Relaxed crystal structures

Pb7SiO16 (Immm), relaxed in r2SCAN:
{"group": "Immm", "cell": {"a": 6.947, "b": 6.934, "c": 13.185}, "sites": [["Pb", "2a", 0, 0, 0], ["Pb", "4i", 0, 0, 0.2609], ["Pb", "4j", 0.5, 0, 0.1224], ["Pb", "4j", 0.5, 0, 0.3793], ["Si", "2c", 0.5, 0.5, 0], ["O", "4e", 0.3029, 0, 0], ["O", "4f", 0.2182, 0.5, 0], ["O", "8l", 0, 0.1756, 0.3986], ["O", "8l", 0, 0.1928, 0.1294], ["O", "8m", 0.3079, 0, 0.2487]]}

Sn7SiO16 (Immm), relaxed in r2SCAN:
{"group": "Immm", "cell": {"a": 6.645, "b": 6.646, "c": 12.525}, "sites": [["Sn", "2a", 0, 0, 0], ["Sn", "4i", 0, 0, 0.2573], ["Sn", "4j", 0.5, 0, 0.1225], ["Sn", "4j", 0.5, 0, 0.3776], ["Si", "2c", 0.5, 0.5, 0], ["O", "4e", 0.3023, 0, 0], ["O", "4f", 0.2117, 0.5, 0], ["O", "8l", 0, 0.182, 0.3917], ["O", "8l", 0, 0.1944, 0.128], ["O", "8m", 0.3065, 0, 0.2488]]}

GeSi7O16 (Immm), relaxed in r2SCAN:
{"group": "Immm", "cell": {"a": 5.972, "b": 5.949, "c": 10.776}, "sites": [["Si", "2a", 0, 0, 0], ["Si", "4i", 0, 0, 0.2476], ["Si", "4j", 0.5, 0, 0.1263], ["Si", "4j", 0.5, 0, 0.3743], ["Ge", "2c", 0.5, 0.5, 0], ["O", "4e", 0.3079, 0, 0], ["O", "4f", 0.1873, 0.5, 0], ["O", "8l", 0, 0.199, 0.3685], ["O", "8l", 0, 0.1929, 0.1241], ["O", "8m", 0.3062, 0, 0.2509]]}

Pb7GeO16 (Immm), relaxed in r2SCAN:
{"group": "Immm", "cell": {"a": 6.964, "b": 6.969, "c": 13.311}, "sites": [["Pb", "2a", 0, 0, 0], ["Pb", "4i", 0, 0, 0.2577], ["Pb", "4j", 0.5, 0, 0.123], ["Pb", "4j", 0.5, 0, 0.3781], ["Ge", "2c", 0.5, 0.5, 0], ["O", "4e", 0.304, 0, 0], ["O", "4f", 0.212, 0.5, 0], ["O", "8l", 0, 0.1814, 0.3916], ["O", "8l", 0, 0.1929, 0.1281], ["O", "8m", 0.3079, 0, 0.249]]}

Pb7GeO16 (Immm), relaxed in HSEsol:
{"group": "Immm", "cell": {"a": 6.876, "b": 6.882, "c": 13.112}, "sites": [["Pb", "2a", 0, 0, 0], ["Pb", "4i", 0, 0, 0.2575], ["Pb", "4j", 0.5, 0, 0.1231], ["Pb", "4j", 0.5, 0, 0.378], ["Ge", "2c", 0.5, 0.5, 0], ["O", "4e", 0.3041, 0, 0], ["O", "4f", 0.2107, 0.5, 0], ["O", "8l", 0, 0.182, 0.3908], ["O", "8l", 0, 0.193, 0.1281], ["O", "8m", 0.3078, 0, 0.249]]}

Zr7SiO16 (Imm2), no spin, relaxed in r2SCAN:
{"group": "Imm2", "cell": {"a": 6.749, "b": 12.731, "c": 6.887}, "sites": [["Zr", "2a", 0, 0, 0], ["Zr", "4d", 0, 0.258, 0.0013], ["Zr", "4d", 0, 0.1218, 0.5006], ["Zr", "4d", 0, 0.3763, 0.5047], ["Si", "2b", 0, 0.5, 0.0406], ["O", "2a", 0, 0, 0.3022], ["O", "2a", 0, 0, 0.699], ["O", "2b", 0, 0.5, 0.2894], ["O", "2b", 0, 0.5, 0.6842], ["O", "8e", 0.18, 0.397, 0.0066], ["O", "8e", 0.1928, 0.13, -0.0032], ["O", "4d", 0, 0.2461, 0.3042], ["O", "4d", 0, 0.2488, 0.6948]]}
